Relaxed structures from a DFT study of La in place of Hf at the 180° domain wall on (100) in polar orthorhombic (Pca21) HfO2

They can include metastable forms and reference structures, such as a clean host or a free molecule. Learned potentials proposed many of the starting structures, and made any amorphous part.

The defect with the wall at one place (Hf63LaO128, charge -1), relaxed in r2SCAN+rVV10:
192
Lattice="5.0433 5.0175 0 -5.0433 5.0175 0 0.0001 -0.3324 41.897" pbc="T T T"
O -1.258 3.902 0.138
O 3.785 3.902 0.137
O -3.818 6.087 0.53
O 1.225 6.087 0.531
Hf -0.195 2.417 1.153
Hf -0.195 7.434 1.152
Hf -2.674 4.73 1.492
Hf 2.37 4.73 1.491
O -1.007 5.818 2.114
O 4.036 5.818 2.114
O 1.094 3.362 2.518
O 1.093 8.38 2.518
O -1.437 3.388 2.737
O -1.437 8.405 2.737
O -3.458 5.737 3.221
O 1.586 5.737 3.221
Hf -0.187 4.742 3.771
Hf -0.187 9.76 3.771
Hf 2.344 2.381 4.102
Hf 2.344 7.398 4.102
O -0.902 1.392 4.664
O -0.902 6.41 4.664
O 1.082 3.744 5.144
O 1.082 8.762 5.144
O -1.437 3.749 5.337
O 3.606 3.749 5.337
O -3.409 6.405 5.847
O 1.635 6.405 5.847
Hf -0.185 2.375 6.388
Hf -0.185 7.393 6.388
Hf -2.703 4.712 6.717
Hf 2.34 4.712 6.717
O -0.881 5.691 7.248
O 4.162 5.691 7.248
O 1.089 3.333 7.762
O 1.089 8.351 7.762
O -1.437 3.334 7.945
O -1.437 8.352 7.945
O -3.409 5.684 8.457
O 1.634 5.684 8.457
Hf -0.179 4.689 9.001
Hf -0.179 9.706 9.001
Hf 2.339 2.358 9.331
Hf 2.339 7.375 9.331
O -0.893 1.357 9.857
O -0.893 6.375 9.857
O 1.08 3.712 10.372
O 1.08 8.729 10.371
O -1.437 3.705 10.566
O 3.606 3.704 10.567
O -3.423 6.361 11.04
O 1.62 6.361 11.04
Hf -0.184 2.32 11.617
Hf -0.184 7.338 11.617
Hf -2.715 4.684 11.947
Hf 2.328 4.684 11.947
O -0.939 5.673 12.491
O 4.104 5.673 12.491
O 1.084 3.306 12.968
O 1.084 8.324 12.968
O -1.436 3.288 13.191
O -1.436 8.306 13.192
O -3.542 5.729 13.588
O 1.501 5.729 13.588
Hf -0.153 4.632 14.232
Hf -0.153 9.65 14.232
Hf 2.328 2.309 14.562
Hf 2.327 7.326 14.562
O -1.32 5.959 15.186
O 3.723 5.959 15.187
O -3.8 3.767 15.57
O 1.243 3.767 15.571
O -1.257 3.5 15.794
O -1.258 8.519 15.795
O 1.298 1.3 16.16
O 1.299 6.319 16.161
Hf -2.339 4.955 16.842
Hf 2.704 4.955 16.844
Hf 0.146 2.629 17.172
Hf 0.146 7.647 17.173
O -1.52 1.547 17.76
O -1.524 6.568 17.756
O -3.619 3.984 18.174
O 1.425 3.982 18.175
O -1.094 3.961 18.39
O 3.949 3.961 18.395
O 0.927 1.594 18.861
O 0.926 6.608 18.858
Hf -2.337 2.591 19.457
Hf 2.709 2.586 19.459
Hf 0.172 4.944 19.785
Hf -4.872 4.95 19.79
O -1.636 5.911 20.3
O 3.401 5.919 20.311
O -3.616 3.56 20.797
O 1.429 3.558 20.804
O -1.086 3.554 20.986
O -1.087 8.588 20.988
O 0.87 0.897 21.503
O 0.883 5.915 21.492
Hf -2.349 4.911 22.074
Hf 2.691 4.912 22.068
Hf 0.168 2.578 22.412
Hf 0.16 7.587 22.403
O -1.69 6.647 22.846
O -1.641 1.589 22.9
O -3.624 3.937 23.421
O 1.423 3.939 23.434
O 3.938 3.933 23.598
O -1.094 3.961 23.577
O 0.855 1.575 24.143
O 0.854 6.574 24.092
Hf -2.363 2.565 24.674
Hf 2.688 2.579 24.677
Hf -4.937 4.89 25.018
Hf 0.187 4.884 25.022
O -1.58 5.936 25.397
O 3.217 5.8 25.475
O 1.35 8.478 26.002
O -1.032 3.397 26.124
O 1.447 3.489 26.112
O -1.101 8.543 26.267
O 0.558 0.851 26.752
O 0.778 5.819 26.829
Hf 2.689 4.879 27.326
La -2.363 4.962 27.405
Hf 0.123 2.561 27.66
Hf 0.208 7.58 27.665
O -1.763 1.625 28.155
O -1.537 6.812 28.278
O 1.447 3.888 28.744
O -3.679 3.781 28.889
O 3.948 4.078 28.919
O -1.014 3.764 29.06
O 0.973 1.474 29.369
O 0.89 6.484 29.465
Hf -2.369 2.477 29.997
Hf 2.73 2.592 29.955
Hf 0.188 4.839 30.331
Hf -4.827 4.86 30.312
O -1.655 5.839 30.831
O 3.429 5.844 30.882
O -3.591 3.473 31.43
O 1.443 3.484 31.394
O -1.064 8.493 31.548
O -1.081 3.489 31.618
O 0.892 0.829 32.089
O 0.9 5.831 32.112
Hf 2.722 4.846 32.593
Hf -2.33 4.859 32.585
Hf 0.192 2.519 32.936
Hf 0.206 7.535 32.933
O -1.624 1.51 33.495
O -1.62 6.541 33.479
O -3.58 3.879 34.016
O 1.462 3.872 34.008
O -1.067 3.871 34.2
O 3.979 3.874 34.175
O 0.899 1.518 34.709
O 0.894 6.541 34.712
Hf -2.319 2.494 35.213
Hf 2.725 2.491 35.206
Hf -4.833 4.827 35.541
Hf 0.209 4.827 35.542
O -1.614 5.82 36.104
O 3.431 5.819 36.106
O -3.58 3.455 36.618
O 1.464 3.454 36.613
O -1.058 3.459 36.81
O -1.057 8.473 36.8
O 0.922 0.789 37.292
O 0.923 5.806 37.294
Hf -2.32 4.826 37.827
Hf 2.725 4.824 37.824
Hf 0.213 2.464 38.157
Hf 0.214 7.482 38.156
O -1.56 1.463 38.735
O -1.56 6.482 38.734
O -3.58 3.815 39.214
O 1.464 3.815 39.213
O -1.069 3.843 39.432
O 3.975 3.843 39.429
O 1.03 1.389 39.843
O 1.029 6.407 39.843
Hf -2.343 2.47 40.438
Hf 2.701 2.471 40.437
Hf -4.823 4.785 40.775
Hf 0.22 4.785 40.774
O -1.203 1.113 41.426
O -1.203 6.13 41.426
O 1.28 3.301 41.812
O 1.28 8.318 41.812

The defect with the wall at one place (Hf63LaO128, charge -1), relaxed in r2SCAN+rVV10:
192
Lattice="5.0433 5.0175 0 -5.0433 5.0175 0 0.0001 -0.3324 41.897" pbc="T T T"
O -1.293 3.885 0.079
O 3.75 3.884 0.08
O -3.851 6.086 0.445
O 1.194 6.085 0.444
Hf -0.211 2.431 1.122
Hf -0.21 7.448 1.122
Hf -2.696 4.758 1.448
Hf 2.346 4.756 1.451
O -1.031 5.841 2.045
O 4.01 5.841 2.044
O 1.068 8.426 2.449
O 1.067 3.406 2.459
O -1.456 3.428 2.677
O -1.457 8.444 2.683
O -3.48 5.799 3.143
O 1.561 5.798 3.14
Hf -0.216 4.801 3.736
Hf 4.829 4.802 3.735
Hf 2.318 2.438 4.071
Hf 2.32 7.458 4.063
O -0.914 1.472 4.594
O -0.921 6.484 4.597
O 1.063 3.828 5.089
O 1.065 8.841 5.063
O -1.465 3.836 5.271
O 3.579 3.829 5.279
O -3.437 6.491 5.791
O 1.61 6.477 5.774
Hf -0.209 2.482 6.35
Hf -0.194 7.5 6.347
Hf -2.711 4.821 6.694
Hf 2.324 4.807 6.686
O -0.897 5.812 7.2
O 4.136 5.797 7.177
O 1.068 3.44 7.728
O 1.084 8.472 7.657
O -1.45 3.437 7.855
O -1.441 8.465 7.891
O -3.39 5.804 8.449
O 1.612 5.811 8.396
Hf -0.215 4.825 8.97
Hf 4.857 4.803 8.951
Hf 2.316 2.555 9.327
Hf 2.372 7.455 9.285
O -0.887 1.429 9.819
O -0.973 6.453 9.915
O 1.016 8.743 10.22
O -1.361 3.744 10.394
O 1.098 4.04 10.361
O 3.599 3.851 10.538
O 1.542 1.76 11.007
O 1.767 6.606 11.128
Hf -0.206 2.525 11.618
Hf -0.12 7.54 11.622
La -2.678 4.924 11.876
Hf 2.357 4.84 11.957
O -0.773 0.761 12.452
O -0.552 5.827 12.527
O 1.102 3.487 13.016
O 1.034 8.376 13.159
O -1.446 8.465 13.165
O -1.349 3.421 13.276
O 1.831 5.76 13.81
O -3.457 5.894 13.89
Hf 4.859 4.844 14.259
Hf -0.105 4.851 14.263
Hf 2.358 2.541 14.605
Hf 2.365 7.545 14.607
O -0.848 6.559 15.133
O -0.846 1.522 15.184
O -3.949 3.922 15.709
O 1.106 3.895 15.687
O 3.619 3.903 15.84
O -1.42 3.901 15.852
O 1.701 1.595 16.445
O 1.652 6.572 16.391
Hf -0.16 2.53 16.875
Hf -0.167 7.556 16.866
Hf -2.689 4.871 17.208
Hf 2.357 4.873 17.216
O -0.864 0.843 17.773
O -0.85 5.86 17.762
O 1.09 3.525 18.301
O 1.088 8.528 18.302
O -1.427 3.51 18.462
O 3.615 3.509 18.456
O -3.378 5.857 19.012
O 1.671 5.864 19.001
Hf -0.172 4.897 19.484
Hf 4.871 4.892 19.489
Hf -2.698 2.562 19.823
Hf 2.343 2.558 19.821
O -0.862 1.58 20.378
O -0.863 6.6 20.375
O -3.954 3.937 20.907
O 1.09 3.937 20.902
O -1.433 3.941 21.072
O 3.609 3.94 21.071
O 1.65 1.596 21.605
O 1.647 6.611 21.602
Hf -0.175 2.579 22.099
Hf -0.176 7.596 22.1
Hf -2.705 4.908 22.434
Hf 2.338 4.907 22.432
O -0.891 0.896 22.993
O -0.89 5.914 22.993
O 1.077 3.559 23.507
O 1.077 8.576 23.508
O -1.439 3.56 23.697
O 3.604 3.56 23.696
O -3.42 5.918 24.183
O 1.624 5.918 24.183
Hf -0.185 4.949 24.717
Hf 4.858 4.949 24.717
Hf -2.72 2.587 25.048
Hf 2.323 2.587 25.048
O -0.942 1.592 25.633
O -0.942 6.61 25.633
O -3.963 3.962 26.1
O 1.08 3.962 26.1
O -1.439 3.982 26.323
O 3.604 3.982 26.322
O 1.504 1.547 26.732
O 1.504 6.564 26.731
Hf -0.16 2.631 27.333
Hf -0.16 7.649 27.333
Hf -2.719 4.957 27.661
Hf 2.324 4.957 27.661
O -1.317 1.304 28.331
O -1.317 6.321 28.331
O 1.239 3.504 28.699
O 1.239 8.521 28.699
O -1.262 3.768 28.927
O 3.782 3.768 28.927
O -3.742 5.963 29.302
O 1.301 5.963 29.302
Hf -2.346 2.312 29.944
Hf -2.346 7.33 29.944
Hf 0.136 4.638 30.272
Hf 0.136 9.655 30.272
O -1.519 5.733 30.904
O 3.524 5.732 30.904
O 1.416 3.291 31.3
O 1.416 8.309 31.3
O -1.104 3.313 31.53
O -1.104 8.33 31.53
O -4.119 5.679 31.995
O 0.925 5.679 31.995
Hf -2.346 4.689 32.559
Hf 2.697 4.689 32.559
Hf 0.165 2.321 32.886
Hf 0.165 7.339 32.886
O -1.634 6.362 33.456
O 3.41 6.362 33.456
O -3.627 3.708 33.923
O 1.417 3.708 33.923
O -1.101 3.711 34.13
O 3.942 3.711 34.13
O 0.884 1.355 34.626
O 0.885 6.372 34.626
Hf -2.359 2.364 35.178
Hf -2.359 7.381 35.178
Hf -4.881 4.692 35.501
Hf 0.162 4.692 35.501
O -1.639 5.7 36.047
O 3.404 5.699 36.046
O -3.625 3.343 36.543
O 1.418 3.343 36.544
O -1.107 3.348 36.75
O -1.107 8.365 36.75
O 0.885 0.694 37.217
O 0.885 5.711 37.217
Hf -2.36 4.734 37.792
Hf 2.683 4.733 37.792
Hf 0.17 2.366 38.12
Hf 0.17 7.383 38.12
O -1.603 1.377 38.676
O -1.603 6.395 38.677
O -3.632 3.744 39.142
O 1.411 3.744 39.144
O -1.112 3.764 39.373
O 3.931 3.763 39.374
O 0.997 1.322 39.768
O 0.996 6.339 39.768
Hf -2.394 2.42 40.407
Hf 2.649 2.42 40.408
Hf -4.877 4.745 40.735
Hf 0.167 4.744 40.736
O -1.229 1.094 41.369
O -1.23 6.11 41.369
O 1.25 3.287 41.749
O 1.25 8.306 41.745

The defect with the wall at one place (Hf63LaO128, charge -1), relaxed in r2SCAN+rVV10:
192
Lattice="5.0433 5.0175 0 -5.0433 5.0175 0 0.0001 -0.3324 41.897" pbc="T T T"
O -1.261 3.903 0.117
O 3.782 3.903 0.117
O -3.822 6.088 0.507
O 1.221 6.088 0.507
Hf -0.2 2.418 1.143
Hf -0.2 7.435 1.143
Hf -2.68 4.731 1.482
Hf 2.364 4.731 1.482
O -1.012 5.817 2.09
O 4.032 5.817 2.09
O 1.088 3.362 2.498
O 1.088 8.379 2.498
O -1.443 3.389 2.717
O -1.443 8.407 2.717
O -3.464 5.739 3.197
O 1.579 5.739 3.197
Hf -0.193 4.742 3.762
Hf -0.193 9.759 3.762
Hf 2.338 2.381 4.092
Hf 2.338 7.398 4.092
O -0.907 1.395 4.64
O -0.907 6.412 4.64
O 1.076 3.747 5.123
O 1.076 8.764 5.123
O -1.444 3.749 5.316
O 3.599 3.749 5.316
O -3.415 6.405 5.824
O 1.628 6.405 5.824
Hf -0.191 2.377 6.378
Hf -0.191 7.394 6.378
Hf -2.709 4.714 6.707
Hf 2.334 4.714 6.707
O -0.887 5.691 7.225
O 4.156 5.691 7.225
O 1.083 3.333 7.742
O 1.083 8.351 7.741
O -1.443 3.337 7.924
O -1.443 8.355 7.924
O -3.416 5.687 8.433
O 1.627 5.687 8.433
Hf -0.186 4.689 8.991
Hf -0.185 9.707 8.991
Hf 2.334 2.359 9.32
Hf 2.334 7.375 9.321
O -0.898 1.36 9.834
O -0.898 6.378 9.833
O 1.075 8.733 10.35
O 1.075 3.716 10.352
O -1.442 3.705 10.544
O 3.601 3.706 10.546
O -3.43 6.363 11.015
O 1.615 6.362 11.017
Hf -0.19 2.323 11.606
Hf -0.189 7.34 11.608
Hf -2.72 4.689 11.935
Hf 2.323 4.686 11.939
O -0.943 5.672 12.466
O 4.097 5.676 12.469
O 1.078 8.328 12.945
O 1.079 3.306 12.951
O -1.442 3.292 13.169
O -1.442 8.309 13.174
O -3.548 5.735 13.56
O 1.489 5.733 13.561
Hf -0.159 4.632 14.222
Hf -0.156 9.656 14.225
Hf 2.321 7.329 14.545
Hf 2.32 2.31 14.555
O -1.332 5.956 15.157
O 3.704 5.956 15.163
O -3.807 3.762 15.546
O 1.237 3.769 15.56
O -1.263 3.496 15.774
O -1.264 8.53 15.773
O 1.264 1.291 16.125
O 1.289 6.314 16.129
Hf -2.353 4.953 16.832
Hf 2.691 4.957 16.829
Hf 0.141 2.627 17.168
Hf 0.133 7.631 17.157
O -1.515 1.541 17.748
O -1.573 6.602 17.688
O -3.634 3.974 18.149
O 1.421 3.972 18.168
O -1.098 3.989 18.357
O 3.934 3.952 18.38
O 0.91 6.577 18.808
O 0.92 1.583 18.863
Hf -2.359 2.594 19.435
Hf 2.699 2.602 19.441
Hf -4.945 4.946 19.773
Hf 0.192 4.927 19.785
O -1.537 5.997 20.209
O 3.233 5.848 20.267
O 1.343 8.521 20.741
O -1.031 3.436 20.893
O 1.449 3.533 20.86
O -1.098 8.592 21.047
O 0.582 0.907 21.495
O 0.799 5.864 21.586
Hf 2.689 4.915 22.097
La -2.37 4.991 22.173
Hf 0.122 2.599 22.424
Hf 0.201 7.612 22.423
O -1.746 1.655 22.929
O -1.529 6.836 23.051
O 1.443 3.914 23.505
O -3.687 3.807 23.651
O 3.941 4.108 23.693
O -1.018 3.802 23.827
O 0.976 1.499 24.131
O 0.899 6.509 24.227
Hf 2.727 2.623 24.723
Hf -2.369 2.508 24.764
Hf -4.83 4.892 25.079
Hf 0.185 4.874 25.098
O -1.656 5.872 25.601
O 3.429 5.879 25.652
O -3.594 3.507 26.196
O 1.44 3.519 26.16
O -1.067 8.525 26.315
O -1.084 3.52 26.384
O 0.888 0.862 26.858
O 0.896 5.864 26.882
Hf -2.332 4.891 27.352
Hf 2.719 4.878 27.36
Hf 0.188 2.554 27.704
Hf 0.202 7.57 27.701
O -1.628 6.579 28.243
O -1.632 1.548 28.259
O -3.584 3.913 28.786
O 1.46 3.906 28.778
O 3.977 3.911 28.936
O -1.068 3.908 28.961
O 0.886 1.555 29.485
O 0.881 6.578 29.488
Hf -2.323 2.528 29.977
Hf 2.721 2.525 29.97
Hf -4.841 4.861 30.312
Hf 0.201 4.862 30.312
O -1.636 5.841 30.858
O 3.409 5.84 30.86
O -3.587 3.484 31.391
O 1.457 3.484 31.386
O -1.063 8.498 31.547
O -1.063 3.483 31.557
O 0.89 0.809 32.092
O 0.891 5.826 32.093
Hf -2.323 4.845 32.587
Hf 2.72 4.844 32.585
Hf 0.201 2.513 32.924
Hf 0.201 7.531 32.923
O -1.625 1.52 33.467
O -1.625 6.539 33.466
O -3.583 3.87 33.995
O 1.46 3.87 33.994
O -1.067 3.87 34.165
O 3.977 3.871 34.162
O 0.895 1.517 34.691
O 0.894 6.535 34.691
Hf -2.32 2.491 35.202
Hf 2.723 2.491 35.202
Hf -4.836 4.825 35.532
Hf 0.207 4.825 35.532
O -1.617 5.814 36.082
O 3.426 5.814 36.082
O -3.583 3.452 36.597
O 1.46 3.452 36.596
O -1.06 3.456 36.785
O -1.06 8.473 36.784
O 0.92 0.788 37.271
O 0.92 5.806 37.271
Hf -2.323 4.822 37.816
Hf 2.721 4.822 37.816
Hf 0.209 2.462 38.148
Hf 0.209 7.479 38.148
O -1.565 1.465 38.711
O -1.565 6.482 38.711
O -3.584 3.815 39.194
O 1.459 3.815 39.194
O -1.072 3.841 39.411
O 3.971 3.841 39.41
O 1.027 1.387 39.82
O 1.026 6.405 39.82
Hf -2.348 2.472 40.427
Hf 2.695 2.472 40.427
Hf -4.827 4.785 40.766
Hf 0.216 4.785 40.766
O -1.206 1.114 41.402
O -1.206 6.132 41.402
O 1.277 3.3 41.792
O 1.277 8.318 41.792

The defect with the wall at one place (Hf63LaO128, charge -1), relaxed in r2SCAN+rVV10:
192
Lattice="5.0433 5.0175 0 -5.0433 5.0175 0 0.0001 -0.3324 41.897" pbc="T T T"
O -1.269 3.899 0.118
O 3.774 3.899 0.118
O -3.831 6.093 0.495
O 1.212 6.093 0.495
Hf -0.19 2.439 1.145
Hf -0.19 7.457 1.145
Hf -2.674 4.762 1.475
Hf 2.369 4.762 1.476
O -1.015 5.853 2.089
O 4.028 5.853 2.089
O 1.086 3.415 2.497
O 1.086 8.433 2.497
O -1.438 3.434 2.718
O -1.438 8.452 2.719
O -3.461 5.801 3.189
O 1.582 5.801 3.189
Hf -0.198 4.812 3.759
Hf 4.846 4.812 3.759
Hf 2.333 2.448 4.09
Hf 2.334 7.466 4.09
O -0.904 1.476 4.637
O -0.904 6.494 4.637
O 1.077 3.835 5.122
O 1.077 8.852 5.121
O -1.45 3.839 5.312
O 3.593 3.839 5.312
O -3.421 6.501 5.825
O 1.622 6.501 5.825
Hf -0.192 2.487 6.374
Hf -0.192 7.505 6.374
Hf -2.71 4.815 6.705
Hf 2.333 4.815 6.705
O -0.891 5.805 7.218
O 4.152 5.806 7.218
O 1.074 3.458 7.745
O 1.074 8.476 7.744
O -1.447 3.459 7.917
O -1.447 8.478 7.918
O -3.408 5.817 8.438
O 1.636 5.816 8.437
Hf -0.195 4.84 8.984
Hf 4.848 4.84 8.984
Hf 2.327 2.5 9.32
Hf 2.327 7.516 9.32
O -0.886 1.526 9.822
O -0.887 6.545 9.82
O -3.971 3.884 10.351
O 1.072 3.885 10.354
O -1.453 3.878 10.523
O 3.591 3.877 10.527
O 1.623 1.532 11.041
O 1.625 6.548 11.041
Hf -0.195 2.528 11.599
Hf -0.195 7.545 11.6
Hf -2.721 4.857 11.928
Hf 2.324 4.853 11.933
O -0.904 0.835 12.436
O -0.904 5.849 12.427
O 1.065 3.493 12.965
O 1.062 8.519 12.954
O -1.454 3.508 13.142
O 3.587 3.511 13.154
O -3.432 5.869 13.626
O 1.601 5.869 13.618
Hf -0.202 4.891 14.209
Hf 4.842 4.896 14.221
Hf 2.308 7.547 14.537
Hf 2.313 2.526 14.558
O -0.961 1.548 15.07
O -0.943 6.566 15.051
O -3.977 3.902 15.545
O 1.065 3.915 15.566
O -1.462 3.935 15.764
O 3.591 3.923 15.783
O 1.447 1.474 16.174
O 1.506 6.498 16.164
Hf -0.188 2.601 16.821
Hf -0.152 7.588 16.826
Hf -2.744 4.907 17.166
Hf 2.31 4.899 17.171
O -1.384 6.309 17.705
O -1.31 1.242 17.79
O 1.224 8.456 18.148
O 1.234 3.413 18.172
O -1.271 3.741 18.367
O 3.772 3.708 18.385
O 1.247 5.904 18.709
O -3.705 5.866 18.83
Hf -2.365 2.257 19.427
Hf -2.326 7.281 19.443
Hf 0.179 4.538 19.786
Hf 0.068 9.594 19.777
O 3.334 5.575 20.321
O -1.347 5.783 20.278
O 1.344 8.164 20.725
O 1.473 3.196 20.841
O -1.026 3.118 20.889
O -1.084 8.291 21.083
O 0.631 0.621 21.454
O 0.874 5.537 21.572
Hf 2.714 4.624 22.106
La -2.37 4.696 22.14
Hf 0.139 2.284 22.427
Hf 0.22 7.264 22.415
O 3.342 6.37 22.953
O -1.491 6.499 23.089
O 1.448 3.611 23.493
O -3.688 3.514 23.623
O 3.94 3.808 23.714
O -1.013 3.534 23.816
O 1 1.206 24.115
O 0.946 6.213 24.215
Hf -2.308 7.372 24.724
Hf -2.356 2.253 24.764
Hf -4.826 4.618 25.073
Hf 0.188 4.606 25.091
O -1.63 5.625 25.617
O 3.456 5.634 25.656
O 1.45 3.277 26.155
O 1.46 8.284 26.188
O -1.064 8.281 26.323
O -1.079 3.278 26.384
O -4.145 5.647 26.849
O 0.905 5.634 26.875
Hf -2.321 4.669 27.353
Hf 2.728 4.658 27.357
Hf 0.197 2.321 27.701
Hf 0.209 7.339 27.701
O -1.625 6.363 28.25
O 3.414 6.35 28.263
O -3.585 3.705 28.781
O 1.459 3.699 28.773
O -1.061 8.722 28.937
O -1.063 3.702 28.958
O 0.895 1.355 29.484
O 0.891 6.378 29.488
Hf -2.323 2.343 29.975
Hf -2.322 7.359 29.97
Hf -4.843 4.67 30.31
Hf 0.199 4.671 30.31
O -1.628 5.665 30.858
O 3.417 5.665 30.861
O -3.584 3.317 31.39
O 1.46 3.316 31.385
O -1.066 8.33 31.55
O -1.066 3.315 31.558
O 0.886 0.649 32.09
O 0.887 5.666 32.092
Hf -2.323 4.698 32.586
Hf 2.721 4.697 32.584
Hf 0.201 2.358 32.922
Hf 0.201 7.376 32.922
O -1.633 1.381 33.469
O -1.633 6.4 33.468
O -3.59 3.739 33.992
O 1.453 3.739 33.991
O -1.068 3.74 34.164
O 3.976 3.74 34.161
O 0.895 1.393 34.691
O 0.895 6.411 34.691
Hf -2.328 2.382 35.2
Hf -2.328 7.399 35.2
Hf -4.845 4.71 35.532
Hf 0.198 4.71 35.532
O -1.617 5.714 36.082
O 3.426 5.713 36.082
O -3.587 3.358 36.596
O 1.456 3.358 36.596
O -1.071 3.362 36.786
O -1.071 8.38 36.785
O 0.909 0.703 37.271
O 0.909 5.721 37.271
Hf -2.328 4.749 37.816
Hf 2.716 4.749 37.816
Hf 0.204 2.385 38.147
Hf 0.204 7.403 38.147
O -1.577 1.396 38.718
O -1.577 6.413 38.718
O -3.599 3.763 39.189
O 1.444 3.763 39.189
O -1.08 3.782 39.41
O 3.963 3.782 39.41
O 1.02 1.344 39.819
O 1.02 6.362 39.819
Hf -2.363 2.435 40.43
Hf 2.68 2.435 40.43
Hf -4.848 4.758 40.761
Hf 0.196 4.758 40.761
O -1.207 1.104 41.413
O -1.207 6.121 41.413
O 1.275 3.298 41.79
O 1.274 8.316 41.79

The defect with the wall at one place (Hf63LaO128, charge -1), relaxed in r2SCAN+rVV10:
192
Lattice="5.0433 5.0175 0 -5.0433 5.0175 0 0.0001 -0.3324 41.897" pbc="T T T"
O -1.268 3.898 0.116
O 3.775 3.898 0.116
O -3.829 6.086 0.503
O 1.215 6.086 0.504
Hf -0.202 2.419 1.142
Hf -0.202 7.437 1.142
Hf -2.682 4.735 1.479
Hf 2.361 4.735 1.479
O -1.014 5.82 2.089
O 4.029 5.82 2.089
O 1.084 3.37 2.498
O 1.084 8.387 2.498
O -1.445 3.395 2.715
O -1.445 8.412 2.715
O -3.464 5.749 3.196
O 1.579 5.748 3.196
Hf -0.196 4.753 3.76
Hf -0.196 9.771 3.76
Hf 2.336 2.392 4.091
Hf 2.336 7.409 4.091
O -0.905 1.411 4.638
O -0.905 6.429 4.638
O 1.076 3.763 5.124
O 1.075 8.78 5.124
O -1.446 3.767 5.312
O 3.597 3.767 5.312
O -3.413 6.424 5.827
O 1.631 6.424 5.827
Hf -0.191 2.398 6.375
Hf -0.191 7.416 6.375
Hf -2.707 4.731 6.707
Hf 2.336 4.731 6.707
O -0.881 5.708 7.219
O 4.163 5.708 7.219
O 1.082 3.356 7.745
O 1.082 8.373 7.745
O -1.444 3.357 7.915
O -1.444 8.375 7.916
O -3.402 5.708 8.442
O 1.642 5.707 8.442
Hf -0.185 4.718 8.985
Hf -0.185 9.736 8.985
Hf 2.338 2.386 9.322
Hf 2.338 7.403 9.322
O -0.875 1.405 9.819
O -0.875 6.423 9.818
O 1.08 3.754 10.358
O 1.08 8.771 10.355
O -1.441 3.749 10.52
O 3.603 3.747 10.524
O -3.396 6.414 11.048
O 1.647 6.413 11.049
Hf -0.185 2.377 11.598
Hf -0.185 7.394 11.597
Hf -2.706 4.713 11.933
Hf 2.338 4.712 11.935
O -0.875 5.687 12.425
O 4.169 5.687 12.427
O 1.084 3.329 12.966
O 1.083 8.349 12.958
O -1.44 3.338 13.128
O -1.439 8.36 13.139
O -3.404 5.689 13.649
O 1.636 5.687 13.647
Hf -0.183 4.696 14.211
Hf -0.18 9.71 14.216
Hf 2.335 7.379 14.538
Hf 2.341 2.365 14.552
O -0.896 1.363 15.045
O -0.885 6.392 15.039
O 1.085 3.739 15.575
O 1.079 8.737 15.556
O -1.437 3.716 15.737
O 3.607 3.71 15.782
O -3.442 6.372 16.221
O 1.632 6.378 16.236
Hf -0.191 2.349 16.817
Hf -0.176 7.346 16.849
Hf -2.721 4.693 17.14
Hf 2.335 4.706 17.178
O -0.949 5.677 17.657
O 4.105 5.717 17.705
O 1.081 3.312 18.174
O 1.074 8.36 18.151
O -1.463 3.296 18.366
O -1.426 8.368 18.431
O -3.491 5.739 18.761
O 1.44 5.758 18.762
Hf -0.19 4.634 19.447
Hf -0.108 9.735 19.477
Hf 2.333 2.371 19.763
Hf 2.307 7.304 19.763
O -1.259 6.054 20.347
O 3.566 5.831 20.392
O 1.125 8.67 20.739
O 1.249 3.84 20.794
O -1.216 3.386 20.927
O 1.03 1.341 21.129
O -1.323 8.469 21.152
O 1.307 6.318 21.441
Hf 2.645 4.919 22.131
La -2.468 4.981 22.175
Hf 0.09 2.598 22.365
Hf 0.123 7.586 22.402
O -1.488 1.495 23.034
O -1.326 6.564 23.253
O 1.418 3.794 23.43
O -3.727 3.697 23.625
O 3.889 3.991 23.738
O -1.056 3.787 23.816
O 1.062 1.359 24.022
O 1.105 6.326 24.142
Hf 2.706 2.539 24.724
Hf -2.333 2.446 24.756
Hf -4.842 4.834 25.069
Hf 0.154 4.862 25.071
O -1.615 5.854 25.682
O 3.495 5.856 25.694
O 1.419 3.489 26.111
O -3.602 3.461 26.168
O -1.083 8.477 26.329
O -1.094 3.475 26.386
O 0.919 0.835 26.818
O 0.912 5.838 26.853
Hf -2.335 4.837 27.362
Hf 2.708 4.834 27.352
Hf 0.175 2.498 27.688
Hf 0.188 7.519 27.695
O -1.628 1.492 28.269
O -1.619 6.518 28.268
O -3.604 3.86 28.776
O 1.441 3.85 28.754
O 3.96 3.865 28.94
O -1.082 3.856 28.962
O 0.884 1.5 29.47
O 0.884 6.522 29.478
Hf -2.335 2.481 29.976
Hf 2.708 2.481 29.967
Hf -4.856 4.818 30.308
Hf 0.186 4.819 30.307
O -1.641 5.803 30.863
O 3.404 5.802 30.864
O -3.601 3.447 31.385
O 1.442 3.448 31.377
O -1.078 8.458 31.549
O -1.078 3.443 31.557
O 0.881 0.775 32.085
O 0.88 5.791 32.088
Hf -2.336 4.811 32.585
Hf 2.707 4.809 32.583
Hf 0.187 2.476 32.921
Hf 0.187 7.494 32.92
O -1.637 1.485 33.467
O -1.637 6.504 33.467
O -3.597 3.837 33.991
O 1.446 3.836 33.989
O -1.079 3.838 34.165
O 3.964 3.839 34.162
O 0.884 1.486 34.688
O 0.884 6.504 34.688
Hf -2.333 2.463 35.2
Hf 2.71 2.463 35.2
Hf -4.849 4.796 35.531
Hf 0.194 4.797 35.531
O -1.627 5.789 36.081
O 3.416 5.789 36.081
O -3.595 3.429 36.595
O 1.449 3.429 36.594
O -1.073 3.432 36.784
O -1.073 8.449 36.784
O 0.908 0.766 37.269
O 0.908 5.784 37.27
Hf -2.333 4.803 37.815
Hf 2.71 4.803 37.815
Hf 0.199 2.442 38.147
Hf 0.199 7.459 38.147
O -1.576 1.446 38.712
O -1.576 6.463 38.712
O -3.595 3.8 39.192
O 1.448 3.8 39.192
O -1.082 3.825 39.41
O 3.962 3.825 39.41
O 1.017 1.375 39.819
O 1.017 6.392 39.819
Hf -2.358 2.46 40.427
Hf 2.685 2.46 40.427
Hf -4.838 4.775 40.764
Hf 0.205 4.775 40.764
O -1.212 1.108 41.404
O -1.212 6.126 41.404
O 1.271 3.297 41.791
O 1.271 8.314 41.791
